Relaxed structures from a DFT study of the etch step (*N)2SiF2 + COF2(g) → (*N)SiF3 + *N(COF) (COF2 breaking the Si-N back bond; once the site has reacted with 1 HF) on amorphous Si3N4 with 4.3 F and 4.3 NH per nm²

They can include metastable forms, forms that only their symmetry keeps from distorting, and reference structures, such as a clean host or a free molecule. Many lattices were held, and may come from another functional. Learned potentials proposed many of the starting structures, and made any amorphous part.

A slab (1 C, 8 F, 19 H, 41 N, 1 O and 31 Si atoms), relaxed in r2SCAN+rVV10 with the first 39 atoms held:
101
Lattice="10.7284 0 0 0.5929 10.8538 0 0 0 25" pbc="T T F"
H 2.188 4.547 6
H 5.754 2.33 6.18
H 10.494 4.261 6.169
H 3.997 7.335 6.398
H 6.981 8.052 6.418
H 3.483 2.948 6.589
H 6.258 10.457 6.727
H 5.228 4.859 6.786
Si 1.007 4.577 6.898
H 1.956 8.568 7.009
H 10.335 1.802 7.179
N 3.734 6.919 7.282
Si 5.192 1.868 7.478
N 3.711 2.662 7.536
N 8.811 6.255 7.483
H 2.967 10.382 7.474
N 5.474 0.144 7.553
H 8.732 0.884 7.606
H 11.187 8.916 7.608
N 0.959 6.191 7.706
Si 7.428 7.49 7.714
N 8.138 0.096 7.828
Si 4.791 5.75 7.882
Si 2.231 7.385 7.867
N 10.335 8.554 8.019
N 1.193 3.546 8.275
Si 10.277 6.88 8.401
N 3.258 10.443 8.433
Si 10.619 2.415 8.501
N 6.178 6.616 8.522
Si 6.697 0.455 8.707
N 6.376 2.136 8.839
Si 2.889 3.427 8.774
Si 9.291 9.658 8.783
Si 8.696 4.95 8.914
N 7.897 8.588 8.904
N 9.094 3.269 8.985
N 3.942 4.813 9.137
N 2.371 7.853 9.543
Si 2.258 0.788 9.641
N 0.539 1.159 9.592
Si 3.496 9.256 9.636
Si 7.464 3.053 9.802
N 9.803 5.967 9.792
N 7.267 4.751 9.857
N 3.069 2.27 10.004
N 4.999 8.636 10.018
Si 6.661 8.91 10.048
Si 6.436 6.205 10.206
N 9.667 10.441 10.303
N 7.12 10.53 10.348
Si 3.937 5.089 10.833
N 3.444 10.555 10.83
Si 10.493 0.295 10.901
Si 1.988 7.073 11.137
N 7.114 7.558 11.055
N 5.024 6.289 11.232
N 2.318 5.324 11.342
N 7.689 2.548 11.423
Si 10.064 5.786 11.454
Si 8.448 10.321 11.521
Si 3.699 2.443 11.597
N 4.688 3.79 11.606
Si 4.704 7.932 11.621
N 0.398 7.109 11.747
N 0.987 9.809 11.742
N 10.518 4.122 11.799
N 3.054 8.031 12.146
N 4.796 1.258 12.167
N 10.166 1.409 12.16
Si 9.314 2.872 12.191
Si 4.507 10.652 12.214
Si 1.438 4.167 12.376
N 8.989 8.872 12.418
Si 6.471 1.773 12.486
H 5.017 4.071 12.526
N 8.749 6.021 12.532
Si 7.957 7.51 12.509
Si 10.687 8.614 12.491
N 2.303 2.66 12.629
N 5.411 9.222 12.551
N 7.391 0.407 12.874
Si 2.203 9.422 12.911
H 10.127 0.959 13.068
H 8.744 5.457 13.373
N 3.231 10.735 13.445
H 5.537 9.058 13.546
F 6.279 2.75 13.728
F 8.923 3.168 13.71
F 1.358 4.817 13.834
F 7.074 7.534 13.842
H 7.984 10.784 13.764
Si 2.217 1.493 13.907
N 0.94 8.803 13.926
F 0.808 1.521 14.625
H 1.082 8.086 14.626
F 3.255 1.92 15.025
O 4.081 8.445 15.378
F 5.231 10.293 15.807
C 4.165 9.52 15.855
F 3.244 10.134 16.553

A slab (1 C, 8 F, 19 H, 41 N, 1 O and 31 Si atoms), relaxed in r2SCAN+rVV10 with the first 39 atoms held:
101
Lattice="10.7284 0 0 0.5929 10.8538 0 0 0 25" pbc="T T F"
H 2.188 4.547 6
H 5.754 2.33 6.18
H 10.494 4.261 6.169
H 3.997 7.335 6.398
H 6.981 8.052 6.418
H 3.483 2.948 6.589
H 6.258 10.457 6.727
H 5.228 4.859 6.786
Si 1.007 4.577 6.898
H 1.956 8.568 7.009
H 10.335 1.802 7.179
N 3.734 6.919 7.282
Si 5.192 1.868 7.478
N 3.711 2.662 7.536
N 8.811 6.255 7.483
H 2.967 10.382 7.474
N 5.474 0.144 7.553
H 8.732 0.884 7.606
H 11.187 8.916 7.608
N 0.959 6.191 7.706
Si 7.428 7.49 7.714
N 8.138 0.096 7.828
Si 4.791 5.75 7.882
Si 2.231 7.385 7.867
N 10.335 8.554 8.019
N 1.193 3.546 8.275
Si 10.277 6.88 8.401
N 3.258 10.443 8.433
Si 10.619 2.415 8.501
N 6.178 6.616 8.522
Si 6.697 0.455 8.707
N 6.376 2.136 8.839
Si 2.889 3.427 8.774
Si 9.291 9.658 8.783
Si 8.696 4.95 8.914
N 7.897 8.588 8.904
N 9.094 3.269 8.985
N 3.942 4.813 9.137
N 2.371 7.853 9.543
Si 2.247 0.796 9.639
N 0.537 1.154 9.623
Si 3.475 9.266 9.655
Si 7.468 3.052 9.799
N 9.795 5.961 9.783
N 7.267 4.75 9.86
N 3.085 2.264 9.986
N 4.983 8.658 10.029
Si 6.654 8.913 10.046
Si 6.433 6.203 10.203
N 9.725 10.385 10.331
N 7.146 10.529 10.343
Si 3.931 5.099 10.825
N 3.401 10.579 10.865
Si 10.55 0.237 10.981
Si 1.958 7.07 11.102
N 7.096 7.563 11.054
N 5.022 6.291 11.224
N 2.297 5.324 11.29
N 7.7 2.535 11.413
Si 10.038 5.786 11.445
Si 8.468 10.308 11.52
Si 3.72 2.456 11.562
N 4.695 3.806 11.595
Si 4.678 7.922 11.624
N 11.097 7.111 11.696
N 10.499 4.123 11.783
N 1.036 9.794 11.935
N 4.806 1.266 12.135
N 3.03 7.958 12.135
N 10.181 1.399 12.19
Si 9.32 2.857 12.187
Si 4.506 10.673 12.191
Si 1.422 4.198 12.32
N 8.957 8.861 12.421
Si 6.485 1.764 12.476
H 5.033 4.078 12.514
N 8.734 6.023 12.534
Si 7.931 7.505 12.511
Si 10.651 8.584 12.509
N 5.357 9.232 12.548
N 2.299 2.701 12.556
N 7.394 0.397 12.868
H 10.126 0.962 13.104
Si 2.21 9.144 13.201
H 8.699 5.428 13.353
H 5.591 9.094 13.525
N 2.689 0.041 13.589
F 6.277 2.746 13.712
F 8.917 3.172 13.7
F 1.371 4.825 13.792
F 7.022 7.521 13.826
H 7.99 10.781 13.762
Si 2.225 1.737 13.945
N 0.775 8.6 13.998
F 0.819 1.787 14.646
O 3.301 8.917 14.587
H 0.808 7.889 14.716
C 3.649 10.16 14.827
F 3.293 2.219 14.998
F 4.978 10.304 15.133
F 2.993 10.709 15.891

A slab (1 C, 8 F, 19 H, 41 N, 1 O and 31 Si atoms), relaxed in r2SCAN+rVV10 with the first 39 atoms held:
101
Lattice="10.7284 0 0 0.5929 10.8538 0 0 0 25" pbc="T T F"
H 2.188 4.547 6
H 5.754 2.33 6.18
H 10.494 4.261 6.169
H 3.997 7.335 6.398
H 6.981 8.052 6.418
H 3.483 2.948 6.589
H 6.258 10.457 6.727
H 5.228 4.859 6.786
Si 1.007 4.577 6.898
H 1.956 8.568 7.009
H 10.335 1.802 7.179
N 3.734 6.919 7.282
Si 5.192 1.868 7.478
N 3.711 2.662 7.536
N 8.811 6.255 7.483
H 2.967 10.382 7.474
N 5.474 0.144 7.553
H 8.732 0.884 7.606
H 11.187 8.916 7.608
N 0.959 6.191 7.706
Si 7.428 7.49 7.714
N 8.138 0.096 7.828
Si 4.791 5.75 7.882
Si 2.231 7.385 7.867
N 10.335 8.554 8.019
N 1.193 3.546 8.275
Si 10.277 6.88 8.401
N 3.258 10.443 8.433
Si 10.619 2.415 8.501
N 6.178 6.616 8.522
Si 6.697 0.455 8.707
N 6.376 2.136 8.839
Si 2.889 3.427 8.774
Si 9.291 9.658 8.783
Si 8.696 4.95 8.914
N 7.897 8.588 8.904
N 9.094 3.269 8.985
N 3.942 4.813 9.137
N 2.371 7.853 9.543
N 0.53 1.14 9.589
Si 3.491 9.258 9.638
Si 2.249 0.792 9.663
Si 7.47 3.046 9.801
N 9.79 5.968 9.779
N 7.27 4.74 9.855
N 4.993 8.626 9.983
N 3.008 2.302 10.074
Si 6.661 8.907 10.056
Si 6.451 6.193 10.194
N 9.673 10.428 10.319
N 7.119 10.534 10.344
Si 3.946 5.085 10.82
Si 10.498 0.283 10.926
N 3.423 10.554 10.874
N 7.146 7.534 11.026
Si 1.969 7.073 11.086
N 5.046 6.271 11.221
N 2.31 5.351 11.254
N 7.693 2.534 11.42
Si 10.028 5.802 11.435
Si 8.44 10.324 11.53
N 4.693 3.79 11.607
Si 4.705 7.904 11.579
Si 3.653 2.477 11.683
N 11.102 7.125 11.678
N 10.492 4.134 11.752
N 1.001 9.803 11.784
N 3.06 7.963 12.119
N 4.753 1.264 12.198
N 10.178 1.412 12.172
Si 9.316 2.867 12.185
Si 4.551 10.612 12.21
Si 1.393 4.318 12.316
N 8.968 8.874 12.431
N 5.505 9.184 12.431
Si 6.45 1.775 12.487
H 5.057 4.104 12.503
N 8.747 6.03 12.544
Si 7.941 7.507 12.506
Si 10.661 8.597 12.487
N 2.334 2.928 12.79
N 7.349 0.399 12.874
Si 2.191 9.282 12.923
H 10.409 1.069 13.099
H 8.762 5.464 13.385
H 5.752 9.065 13.408
N 3.392 10.375 13.552
F 6.28 2.776 13.713
F 8.948 3.189 13.705
F 1.199 5.154 13.669
F 7.038 7.516 13.826
H 7.997 10.818 13.784
N 0.913 8.698 13.917
Si 2.304 2.545 14.459
H 1.009 8.001 14.643
F 1.078 1.61 14.789
C 3.802 10.12 14.835
F 3.644 1.847 14.88
F 5.162 10.342 14.96
F 2.192 3.756 15.447
O 3.188 9.732 15.772

A slab (1 C, 8 F, 19 H, 41 N, 1 O and 31 Si atoms), relaxed in r2SCAN+rVV10 with the first 39 atoms held:
101
Lattice="10.7284 0 0 0.5929 10.8538 0 0 0 25" pbc="T T F"
H 2.188 4.547 6
H 5.754 2.33 6.18
H 10.494 4.261 6.169
H 3.997 7.335 6.398
H 6.981 8.052 6.418
H 3.483 2.948 6.589
H 6.258 10.457 6.727
H 5.228 4.859 6.786
Si 1.007 4.577 6.898
H 1.956 8.568 7.009
H 10.335 1.802 7.179
N 3.734 6.919 7.282
Si 5.192 1.868 7.478
N 3.711 2.662 7.536
N 8.811 6.255 7.483
H 2.967 10.382 7.474
N 5.474 0.144 7.553
H 8.732 0.884 7.606
H 11.187 8.916 7.608
N 0.959 6.191 7.706
Si 7.428 7.49 7.714
N 8.138 0.096 7.828
Si 4.791 5.75 7.882
Si 2.231 7.385 7.867
N 10.335 8.554 8.019
N 1.193 3.546 8.275
Si 10.277 6.88 8.401
N 3.258 10.443 8.433
Si 10.619 2.415 8.501
N 6.178 6.616 8.522
Si 6.697 0.455 8.707
N 6.376 2.136 8.839
Si 2.889 3.427 8.774
Si 9.291 9.658 8.783
Si 8.696 4.95 8.914
N 7.897 8.588 8.904
N 9.094 3.269 8.985
N 3.942 4.813 9.137
N 2.371 7.853 9.543
Si 2.26 0.788 9.642
N 0.541 1.162 9.593
Si 3.497 9.256 9.635
Si 7.465 3.053 9.805
N 9.805 5.965 9.792
N 7.267 4.75 9.858
N 3.071 2.271 10.005
N 4.998 8.631 10.017
Si 6.659 8.909 10.047
Si 6.434 6.203 10.205
N 9.665 10.448 10.301
N 7.118 10.529 10.345
Si 3.938 5.088 10.833
N 3.447 10.554 10.829
Si 10.494 0.296 10.899
Si 1.989 7.072 11.136
N 7.11 7.556 11.054
N 5.024 6.287 11.237
N 2.319 5.323 11.341
N 7.692 2.549 11.427
Si 10.066 5.782 11.454
Si 8.446 10.323 11.516
Si 3.704 2.441 11.597
N 4.691 3.789 11.604
Si 4.706 7.932 11.624
N 0.399 7.104 11.749
N 0.987 9.801 11.726
N 10.522 4.119 11.803
N 4.798 1.256 12.169
N 10.178 1.407 12.165
Si 9.319 2.867 12.194
N 3.054 8.029 12.151
Si 4.507 10.651 12.218
Si 1.442 4.167 12.377
N 8.985 8.868 12.408
Si 6.476 1.767 12.49
H 5.029 4.069 12.521
N 8.751 6.019 12.531
Si 7.957 7.506 12.504
Si 10.683 8.613 12.481
N 5.409 9.221 12.549
N 2.309 2.663 12.632
N 7.412 0.412 12.872
Si 2.198 9.427 12.905
H 10.081 0.935 13.06
H 8.735 5.446 13.366
N 3.219 10.736 13.435
H 5.591 9.113 13.544
F 6.277 2.744 13.735
F 8.927 3.165 13.713
H 7.901 10.753 13.737
F 1.37 4.823 13.835
F 7.074 7.526 13.838
Si 2.213 1.486 13.899
N 0.93 8.811 13.918
F 0.819 1.544 14.641
H 1.051 8.1 14.627
F 3.273 1.909 15.014
O 6.096 10.638 15.187
C 4.958 0.236 16.132
F 4.478 10.594 16.697
F 5.348 1.279 16.813

A slab (1 C, 8 F, 19 H, 41 N, 1 O and 31 Si atoms), relaxed in r2SCAN+rVV10 with the first 39 atoms held:
101
Lattice="10.7284 0 0 0.5929 10.8538 0 0 0 25" pbc="T T F"
H 2.188 4.547 6
H 5.754 2.33 6.18
H 10.494 4.261 6.169
H 3.997 7.335 6.398
H 6.981 8.052 6.418
H 3.483 2.948 6.589
H 6.258 10.457 6.727
H 5.228 4.859 6.786
Si 1.007 4.577 6.898
H 1.956 8.568 7.009
H 10.335 1.802 7.179
N 3.734 6.919 7.282
Si 5.192 1.868 7.478
N 3.711 2.662 7.536
N 8.811 6.255 7.483
H 2.967 10.382 7.474
N 5.474 0.144 7.553
H 8.732 0.884 7.606
H 11.187 8.916 7.608
N 0.959 6.191 7.706
Si 7.428 7.49 7.714
N 8.138 0.096 7.828
Si 4.791 5.75 7.882
Si 2.231 7.385 7.867
N 10.335 8.554 8.019
N 1.193 3.546 8.275
Si 10.277 6.88 8.401
N 3.258 10.443 8.433
Si 10.619 2.415 8.501
N 6.178 6.616 8.522
Si 6.697 0.455 8.707
N 6.376 2.136 8.839
Si 2.889 3.427 8.774
Si 9.291 9.658 8.783
Si 8.696 4.95 8.914
N 7.897 8.588 8.904
N 9.094 3.269 8.985
N 3.942 4.813 9.137
N 2.371 7.853 9.543
Si 2.259 0.788 9.641
N 0.539 1.16 9.592
Si 3.495 9.256 9.636
Si 7.464 3.054 9.804
N 9.804 5.966 9.792
N 7.268 4.751 9.858
N 3.07 2.269 10.003
N 4.999 8.638 10.023
Si 6.66 8.909 10.047
Si 6.433 6.203 10.206
N 9.667 10.442 10.302
N 7.119 10.529 10.348
Si 3.941 5.083 10.836
N 3.442 10.554 10.829
Si 10.493 0.294 10.9
Si 1.992 7.069 11.139
N 7.11 7.558 11.057
N 5.022 6.288 11.229
N 2.321 5.321 11.346
N 7.692 2.549 11.425
Si 10.067 5.781 11.454
Si 8.448 10.316 11.517
Si 3.707 2.445 11.593
N 4.703 3.785 11.599
Si 4.705 7.928 11.624
N 0.401 7.103 11.75
N 0.988 9.804 11.732
N 10.521 4.117 11.798
N 4.798 1.255 12.165
N 10.173 1.406 12.164
Si 9.319 2.868 12.192
N 3.054 8.032 12.151
Si 4.504 10.652 12.214
Si 1.442 4.167 12.379
N 8.989 8.867 12.414
Si 6.473 1.77 12.484
H 4.989 4.085 12.531
N 8.753 6.019 12.532
Si 7.958 7.505 12.507
Si 10.687 8.611 12.483
N 2.312 2.664 12.631
N 5.406 9.22 12.558
N 7.395 0.402 12.868
Si 2.201 9.429 12.908
H 10.112 0.945 13.067
H 8.729 5.44 13.362
N 3.227 10.739 13.44
H 5.545 9.079 13.554
F 6.287 2.723 13.746
F 8.927 3.163 13.712
F 1.34 4.81 13.841
F 7.079 7.529 13.844
H 8.008 10.789 13.762
Si 2.228 1.492 13.905
N 0.934 8.81 13.921
O 4.376 4.996 14.357
F 0.829 1.543 14.642
H 1.058 8.095 14.625
F 3.282 1.944 15.01
C 4.256 4.559 15.446
F 5.176 3.924 16.127
F 3.185 4.663 16.195

A slab (1 C, 8 F, 19 H, 41 N, 1 O and 31 Si atoms), relaxed in r2SCAN+rVV10 with the first 39 atoms held:
101
Lattice="10.7284 0 0 0.5929 10.8538 0 0 0 25" pbc="T T F"
H 2.188 4.547 6
H 5.754 2.33 6.18
H 10.494 4.261 6.169
H 3.997 7.335 6.398
H 6.981 8.052 6.418
H 3.483 2.948 6.589
H 6.258 10.457 6.727
H 5.228 4.859 6.786
Si 1.007 4.577 6.898
H 1.956 8.568 7.009
H 10.335 1.802 7.179
N 3.734 6.919 7.282
Si 5.192 1.868 7.478
N 3.711 2.662 7.536
N 8.811 6.255 7.483
H 2.967 10.382 7.474
N 5.474 0.144 7.553
H 8.732 0.884 7.606
H 11.187 8.916 7.608
N 0.959 6.191 7.706
Si 7.428 7.49 7.714
N 8.138 0.096 7.828
Si 4.791 5.75 7.882
Si 2.231 7.385 7.867
N 10.335 8.554 8.019
N 1.193 3.546 8.275
Si 10.277 6.88 8.401
N 3.258 10.443 8.433
Si 10.619 2.415 8.501
N 6.178 6.616 8.522
Si 6.697 0.455 8.707
N 6.376 2.136 8.839
Si 2.889 3.427 8.774
Si 9.291 9.658 8.783
Si 8.696 4.95 8.914
N 7.897 8.588 8.904
N 9.094 3.269 8.985
N 3.942 4.813 9.137
N 2.371 7.853 9.543
Si 2.258 0.789 9.641
N 0.538 1.159 9.591
Si 3.496 9.257 9.636
Si 7.464 3.053 9.803
N 9.805 5.965 9.793
N 7.267 4.751 9.858
N 3.067 2.271 10.006
N 4.999 8.635 10.02
Si 6.661 8.909 10.048
Si 6.435 6.204 10.206
N 9.665 10.441 10.303
N 7.119 10.53 10.349
Si 3.94 5.086 10.833
N 3.445 10.556 10.827
Si 10.492 0.293 10.9
Si 1.988 7.074 11.136
N 7.113 7.558 11.055
N 5.025 6.288 11.237
N 2.321 5.323 11.344
N 7.691 2.549 11.424
Si 10.066 5.783 11.456
Si 8.447 10.319 11.521
Si 3.701 2.442 11.598
N 4.694 3.786 11.599
Si 4.703 7.932 11.622
N 0.987 9.802 11.732
N 10.522 4.122 11.811
N 0.399 7.105 11.751
N 3.052 8.035 12.144
N 4.797 1.256 12.166
N 10.168 1.405 12.161
Si 9.316 2.867 12.195
Si 4.502 10.653 12.217
Si 1.445 4.162 12.374
N 8.987 8.869 12.419
Si 6.471 1.771 12.486
H 5.026 4.068 12.518
N 8.75 6.02 12.533
Si 7.956 7.506 12.508
Si 10.685 8.613 12.488
N 2.309 2.661 12.636
N 5.407 9.22 12.556
N 7.391 0.405 12.872
Si 2.199 9.43 12.91
H 10.136 0.955 13.07
H 8.735 5.448 13.369
N 3.225 10.735 13.436
H 5.545 9.08 13.553
F 6.28 2.748 13.729
F 8.924 3.162 13.714
F 1.386 4.83 13.836
F 7.065 7.522 13.838
H 8.009 10.796 13.769
Si 2.227 1.487 13.918
N 0.934 8.811 13.922
F 0.812 1.532 14.625
H 1.054 8.114 14.645
F 4.206 4.693 14.666
F 3.501 6.689 14.862
F 3.269 1.917 15.026
C 3.506 5.499 15.443
O 3.001 5.226 16.462

A slab (1 C, 8 F, 19 H, 41 N, 1 O and 31 Si atoms), relaxed in r2SCAN+rVV10 with the first 39 atoms held:
101
Lattice="10.7284 0 0 0.5929 10.8538 0 0 0 25" pbc="T T F"
H 2.188 4.547 6
H 5.754 2.33 6.18
H 10.494 4.261 6.169
H 3.997 7.335 6.398
H 6.981 8.052 6.418
H 3.483 2.948 6.589
H 6.258 10.457 6.727
H 5.228 4.859 6.786
Si 1.007 4.577 6.898
H 1.956 8.568 7.009
H 10.335 1.802 7.179
N 3.734 6.919 7.282
Si 5.192 1.868 7.478
N 3.711 2.662 7.536
N 8.811 6.255 7.483
H 2.967 10.382 7.474
N 5.474 0.144 7.553
H 8.732 0.884 7.606
H 11.187 8.916 7.608
N 0.959 6.191 7.706
Si 7.428 7.49 7.714
N 8.138 0.096 7.828
Si 4.791 5.75 7.882
Si 2.231 7.385 7.867
N 10.335 8.554 8.019
N 1.193 3.546 8.275
Si 10.277 6.88 8.401
N 3.258 10.443 8.433
Si 10.619 2.415 8.501
N 6.178 6.616 8.522
Si 6.697 0.455 8.707
N 6.376 2.136 8.839
Si 2.889 3.427 8.774
Si 9.291 9.658 8.783
Si 8.696 4.95 8.914
N 7.897 8.588 8.904
N 9.094 3.269 8.985
N 3.942 4.813 9.137
N 2.371 7.853 9.543
Si 2.259 0.789 9.641
N 0.54 1.16 9.593
Si 3.496 9.256 9.635
Si 7.464 3.053 9.803
N 9.804 5.966 9.792
N 7.268 4.751 9.859
N 3.071 2.27 10.004
N 4.999 8.633 10.016
Si 6.661 8.91 10.048
Si 6.436 6.204 10.206
N 9.667 10.441 10.303
N 7.12 10.53 10.349
Si 3.937 5.087 10.833
N 3.445 10.555 10.829
Si 10.494 0.294 10.902
Si 1.988 7.072 11.136
N 7.114 7.558 11.056
N 5.025 6.287 11.235
N 2.317 5.322 11.341
N 7.689 2.549 11.424
Si 10.064 5.784 11.455
Si 8.448 10.318 11.52
Si 3.7 2.442 11.597
N 4.688 3.79 11.608
Si 4.704 7.93 11.62
N 0.398 7.106 11.749
N 0.989 9.806 11.739
N 10.518 4.12 11.801
N 3.054 8.03 12.145
N 4.797 1.256 12.166
N 10.167 1.406 12.162
Si 9.315 2.869 12.193
Si 4.507 10.651 12.214
Si 1.439 4.165 12.375
N 8.989 8.87 12.419
Si 6.472 1.77 12.486
H 5.017 4.071 12.528
N 8.75 6.021 12.534
Si 7.957 7.508 12.508
Si 10.688 8.612 12.49
N 5.412 9.221 12.546
N 2.303 2.658 12.627
N 7.392 0.404 12.873
Si 2.203 9.42 12.912
H 10.121 0.953 13.069
H 8.738 5.45 13.37
N 3.231 10.734 13.444
H 5.561 9.061 13.538
F 6.28 2.741 13.734
F 8.924 3.164 13.712
F 1.361 4.814 13.833
F 7.074 7.534 13.842
H 7.995 10.785 13.765
Si 2.22 1.492 13.907
N 0.939 8.803 13.925
F 0.813 1.527 14.629
H 1.08 8.084 14.624
F 3.269 1.915 15.017
O 4.017 8.446 15.421
F 5.351 10.202 15.669
C 4.233 9.522 15.846
F 3.437 10.236 16.6

A slab (1 C, 8 F, 19 H, 41 N, 1 O and 31 Si atoms), relaxed in r2SCAN+rVV10 with the first 39 atoms held:
101
Lattice="10.7284 0 0 0.5929 10.8538 0 0 0 25" pbc="T T F"
H 2.188 4.547 6
H 5.754 2.33 6.18
H 10.494 4.261 6.169
H 3.997 7.335 6.398
H 6.981 8.052 6.418
H 3.483 2.948 6.589
H 6.258 10.457 6.727
H 5.228 4.859 6.786
Si 1.007 4.577 6.898
H 1.956 8.568 7.009
H 10.335 1.802 7.179
N 3.734 6.919 7.282
Si 5.192 1.868 7.478
N 3.711 2.662 7.536
N 8.811 6.255 7.483
H 2.967 10.382 7.474
N 5.474 0.144 7.553
H 8.732 0.884 7.606
H 11.187 8.916 7.608
N 0.959 6.191 7.706
Si 7.428 7.49 7.714
N 8.138 0.096 7.828
Si 4.791 5.75 7.882
Si 2.231 7.385 7.867
N 10.335 8.554 8.019
N 1.193 3.546 8.275
Si 10.277 6.88 8.401
N 3.258 10.443 8.433
Si 10.619 2.415 8.501
N 6.178 6.616 8.522
Si 6.697 0.455 8.707
N 6.376 2.136 8.839
Si 2.889 3.427 8.774
Si 9.291 9.658 8.783
Si 8.696 4.95 8.914
N 7.897 8.588 8.904
N 9.094 3.269 8.985
N 3.942 4.813 9.137
N 2.371 7.853 9.543
N 0.531 1.146 9.593
Si 3.49 9.26 9.643
Si 2.246 0.786 9.657
Si 7.468 3.047 9.804
N 9.79 5.972 9.784
N 7.271 4.743 9.861
N 3.033 2.285 10.043
N 4.994 8.633 9.998
Si 6.66 8.913 10.053
Si 6.447 6.198 10.199
N 9.676 10.431 10.317
N 7.127 10.534 10.345
Si 3.946 5.084 10.823
Si 10.5 0.282 10.928
N 3.412 10.553 10.868
N 7.126 7.549 11.041
Si 1.97 7.066 11.09
N 5.04 6.274 11.226
N 2.303 5.334 11.254
N 7.692 2.524 11.42
Si 10.017 5.807 11.444
Si 8.448 10.322 11.53
Si 3.708 2.449 11.622
N 4.705 3.789 11.601
Si 4.708 7.91 11.594
N 11.109 7.109 11.709
N 10.474 4.146 11.781
N 0.993 9.797 11.786
N 3.057 7.962 12.114
N 4.765 1.239 12.182
N 10.171 1.41 12.173
Si 9.303 2.861 12.199
Si 4.491 10.62 12.25
Si 1.379 4.294 12.306
N 8.977 8.87 12.431
Si 6.453 1.756 12.494
H 5.057 4.077 12.51
N 8.731 6.036 12.547
Si 7.935 7.518 12.515
Si 10.67 8.595 12.499
N 5.462 9.199 12.482
N 2.305 2.838 12.649
N 7.362 0.389 12.88
Si 2.205 9.294 12.915
H 10.444 1.086 13.095
H 8.724 5.453 13.375
H 5.689 9.052 13.462
N 3.309 10.451 13.552
F 6.279 2.762 13.712
F 8.921 3.184 13.713
F 1.35 5.025 13.73
F 7.04 7.535 13.84
H 8.001 10.801 13.787
N 0.936 8.69 13.929
C 2.356 2.5 13.978
F 1.112 2.495 14.526
O 3.303 2.211 14.641
H 1.056 7.929 14.586
Si 3.735 10.321 15.19
F 5.248 10.728 15.378
F 3.663 8.79 15.598
F 2.206 0.202 16.203

A slab (1 C, 8 F, 19 H, 41 N, 1 O and 31 Si atoms), relaxed in r2SCAN+rVV10 with the first 39 atoms held:
101
Lattice="10.7284 0 0 0.5929 10.8538 0 0 0 25" pbc="T T F"
H 2.188 4.547 6
H 5.754 2.33 6.18
H 10.494 4.261 6.169
H 3.997 7.335 6.398
H 6.981 8.052 6.418
H 3.483 2.948 6.589
H 6.258 10.457 6.727
H 5.228 4.859 6.786
Si 1.007 4.577 6.898
H 1.956 8.568 7.009
H 10.335 1.802 7.179
N 3.734 6.919 7.282
Si 5.192 1.868 7.478
N 3.711 2.662 7.536
N 8.811 6.255 7.483
H 2.967 10.382 7.474
N 5.474 0.144 7.553
H 8.732 0.884 7.606
H 11.187 8.916 7.608
N 0.959 6.191 7.706
Si 7.428 7.49 7.714
N 8.138 0.096 7.828
Si 4.791 5.75 7.882
Si 2.231 7.385 7.867
N 10.335 8.554 8.019
N 1.193 3.546 8.275
Si 10.277 6.88 8.401
N 3.258 10.443 8.433
Si 10.619 2.415 8.501
N 6.178 6.616 8.522
Si 6.697 0.455 8.707
N 6.376 2.136 8.839
Si 2.889 3.427 8.774
Si 9.291 9.658 8.783
Si 8.696 4.95 8.914
N 7.897 8.588 8.904
N 9.094 3.269 8.985
N 3.942 4.813 9.137
N 2.371 7.853 9.543
N 0.531 1.145 9.594
Si 3.491 9.258 9.64
Si 2.245 0.786 9.656
Si 7.467 3.047 9.804
N 9.789 5.974 9.785
N 7.272 4.744 9.86
N 3.036 2.283 10.04
N 4.994 8.63 9.993
Si 6.66 8.914 10.054
Si 6.449 6.198 10.199
N 9.674 10.43 10.318
N 7.126 10.536 10.347
Si 3.944 5.084 10.823
Si 10.492 0.287 10.932
N 3.414 10.552 10.868
N 7.129 7.549 11.041
Si 1.97 7.066 11.089
N 5.042 6.271 11.226
N 2.302 5.335 11.253
N 7.682 2.527 11.421
Si 10.016 5.811 11.445
Si 8.447 10.32 11.534
Si 3.7 2.448 11.624
N 4.696 3.787 11.604
Si 4.709 7.907 11.59
N 11.109 7.114 11.707
N 10.469 4.151 11.785
N 0.998 9.806 11.789
N 3.059 7.962 12.112
N 4.758 1.241 12.187
N 10.138 1.408 12.177
Si 9.292 2.868 12.204
Si 4.497 10.615 12.242
Si 1.374 4.298 12.305
N 8.982 8.872 12.434
Si 6.447 1.753 12.49
H 5.052 4.08 12.51
N 8.731 6.04 12.55
Si 7.938 7.521 12.516
Si 10.674 8.599 12.501
N 5.468 9.197 12.468
N 2.293 2.834 12.638
N 7.332 0.373 12.878
Si 2.208 9.295 12.913
H 10.575 1.197 13.071
H 8.728 5.456 13.377
H 5.734 9.059 13.438
N 3.323 10.44 13.556
F 6.264 2.746 13.72
F 8.889 3.212 13.706
F 1.352 5.026 13.729
H 7.498 0.01 13.804
F 7.04 7.542 13.841
C 2.107 2.421 13.932
N 0.944 8.685 13.928
O 1.085 2.31 14.532
F 3.296 2.169 14.552
H 1.064 7.913 14.573
Si 3.799 10.26 15.173
F 5.312 10.697 15.305
F 3.742 8.729 15.568
F 2.346 0.165 16.231
